Relaxed surfaces of Ca2RhCu2 (Immm)

Miller indices refer to the conventional cell with roughly a = 4.5 Å, b = 5.0 Å, c = 8.9 Å. A slab's termination, or an adsorbate's site, needn't be the most stable one. Unless it was free, the lattice is the bulk crystal's, which may come from another functional.

A (001) slab (4 Ca, 4 Cu and 2 Rh atoms), relaxed in RPBE:
10
Lattice="4.5416 0 0 0 5.1143 0 0 0 22.9652" pbc="T T F"
Ca 0 0 7.649
Cu 2.271 1.287 9.157
Cu 2.271 3.827 9.157
Rh 0 2.557 9.365
Ca 0 0 11.032
Ca 2.271 2.557 11.933
Rh 2.271 0 13.6
Cu 0 1.27 13.808
Cu 0 3.844 13.808
Ca 2.271 2.557 15.316

A (001) slab with H added as an adsorbate (8 Ca, 8 Cu, 1 H and 4 Rh atoms), relaxed in RPBE with the first 10 atoms held:
21
Lattice="4.5416 5.1143 0 -4.5416 5.1143 0 0 0 22.9652" pbc="T T F"
Ca 0 0 6.399
Ca 0 5.114 6.399
Cu -2.271 3.827 7.907
Cu 2.271 3.827 7.907
Cu -2.271 6.401 7.907
Cu 2.271 6.401 7.907
Rh 0 2.557 8.115
Rh 0 7.671 8.115
Ca 0 0 9.782
Ca 0 5.114 9.782
Ca -2.223 7.671 10.713
Ca 2.223 7.671 10.713
Rh -2.271 5.114 12.321
Rh 2.271 5.114 12.321
Cu 0 1.253 12.394
Cu 0 3.861 12.394
Cu 0 6.396 12.662
Cu 0 8.947 12.662
Ca -1.948 2.557 14.191
Ca 1.948 2.557 14.191
H 0 2.557 15.405

A (001) slab with H added as an adsorbate (8 Ca, 8 Cu, 1 H and 4 Rh atoms), relaxed in RPBE with the first 10 atoms held:
21
Lattice="4.5416 5.1143 0 -4.5416 5.1143 0 0 0 22.9652" pbc="T T F"
Ca 0 0 6.399
Ca 0 5.114 6.399
Cu -2.271 3.827 7.907
Cu 2.271 3.827 7.907
Cu -2.271 6.401 7.907
Cu 2.271 6.401 7.907
Rh 0 2.557 8.115
Rh 0 7.671 8.115
Ca 0 0 9.782
Ca 0 5.114 9.782
Ca 2.267 2.57 10.701
Ca 2.268 7.658 10.702
Rh 2.26 5.113 12.329
Cu -0.013 1.269 12.58
Cu -0.006 3.843 12.579
Cu -0.006 6.385 12.578
Cu -0.013 8.958 12.579
Rh -2.28 5.113 12.697
Ca 2.263 2.579 14.117
Ca 2.261 7.648 14.117
H -2.277 5.113 14.356

A (001) slab with CO added as an adsorbate (1 C, 8 Ca, 8 Cu, 1 O and 4 Rh atoms), relaxed in RPBE with the first 10 atoms held:
22
Lattice="4.5416 5.1143 0 -4.5416 5.1143 0 0 0 22.9652" pbc="T T F"
Ca 0 0 6.399
Ca 0 5.114 6.399
Cu -2.271 3.827 7.907
Cu 2.271 3.827 7.907
Cu -2.271 6.401 7.907
Cu 2.271 6.401 7.907
Rh 0 2.557 8.115
Rh 0 7.671 8.115
Ca 0 0 9.782
Ca 0 5.114 9.782
Ca 2.271 2.558 10.715
Ca 2.271 7.647 10.666
Rh 2.271 5.147 12.261
Cu 0.025 1.289 12.561
Cu -0.004 3.86 12.554
Cu -0.024 6.404 12.562
Cu 0.005 8.974 12.554
Rh -2.27 5.124 13.007
Ca 2.272 7.503 14.115
Ca 2.271 2.859 14.179
C -2.272 5.329 14.831
O -2.274 6.017 15.837

A (001) slab (8 Ca, 8 Cu and 4 Rh atoms), relaxed in RPBE with the first 10 atoms held:
20
Lattice="4.5416 5.1143 0 -4.5416 5.1143 0 0 0 22.9652" pbc="T T F"
Ca 0 0 6.399
Ca 0 5.114 6.399
Cu -2.271 3.827 7.907
Cu 2.271 3.827 7.907
Cu -2.271 6.401 7.907
Cu 2.271 6.401 7.907
Rh 0 2.557 8.115
Rh 0 7.671 8.115
Ca 0 0 9.782
Ca 0 5.114 9.782
Ca -2.27 7.67 10.692
Ca 2.271 7.67 10.692
Rh -2.27 5.108 12.365
Rh 2.271 5.108 12.375
Cu 0 1.264 12.57
Cu 0.001 3.838 12.572
Cu 0.001 6.379 12.571
Cu -0.001 8.953 12.572
Ca -2.271 7.647 14.087
Ca 2.272 7.669 14.086
